Relaxed surfaces of HfO2 (P42/mnm)

Miller indices refer to the conventional cell with roughly a = 4.8 Å, c = 3.2 Å. A slab's termination, or an adsorbate's site, needn't be the most stable one. Unless it was free, the lattice is the bulk crystal's, which may come from another functional.

A (110) slab (6 Hf and 12 O atoms), relaxed in RPBE:
18
Lattice="3.2552 0 0 0 6.9563 0 0 0 24.6634" pbc="T T F"
O 0 0 7.545
Hf 1.628 0 8.689
O 1.628 2.196 8.7
O 1.628 4.761 8.7
Hf 0 3.478 8.977
O 0 0 10.242
O 0 3.478 10.97
Hf 0 0 12.332
O 1.628 1.405 12.332
Hf 1.628 3.478 12.332
O 1.628 5.551 12.332
O 0 3.478 13.694
O 0 0 14.421
Hf 0 3.478 15.686
Hf 1.628 0 15.974
O 1.628 2.196 15.963
O 1.628 4.761 15.963
O 0 0 17.119

A (110) slab with H added as an adsorbate (1 H, 12 Hf and 24 O atoms), relaxed in RPBE with the first 24 atoms held:
37
Lattice="6.5104 0 0 0 6.9563 0 0 0 24.6634" pbc="T T F"
O 0 0 6.295
O 3.255 0 6.295
Hf 1.628 0 7.439
Hf 4.883 0 7.439
O 1.628 2.196 7.45
O 4.883 2.196 7.45
O 1.628 4.761 7.45
O 4.883 4.761 7.45
Hf 0 3.478 7.727
Hf 3.255 3.478 7.727
O 0 0 8.992
O 3.255 0 8.992
O 0 3.478 9.72
O 3.255 3.478 9.72
Hf 0 0 11.082
Hf 3.255 0 11.082
O 1.628 1.405 11.082
O 4.883 1.405 11.082
Hf 1.628 3.478 11.082
Hf 4.883 3.478 11.082
O 1.628 5.551 11.082
O 4.883 5.551 11.082
O 0 3.478 12.444
O 3.255 3.478 12.444
O 0 -0.001 13.305
O 3.256 0 13.251
Hf 0 3.476 14.403
Hf 3.255 3.479 14.412
O 1.626 2.158 14.749
O 4.885 2.159 14.75
O 1.623 4.797 14.748
O 4.887 4.797 14.748
Hf 1.695 6.954 14.666
Hf 4.817 6.956 14.67
O 3.255 6.953 15.91
O 0 0 16.036
H 0.002 0.008 17.002
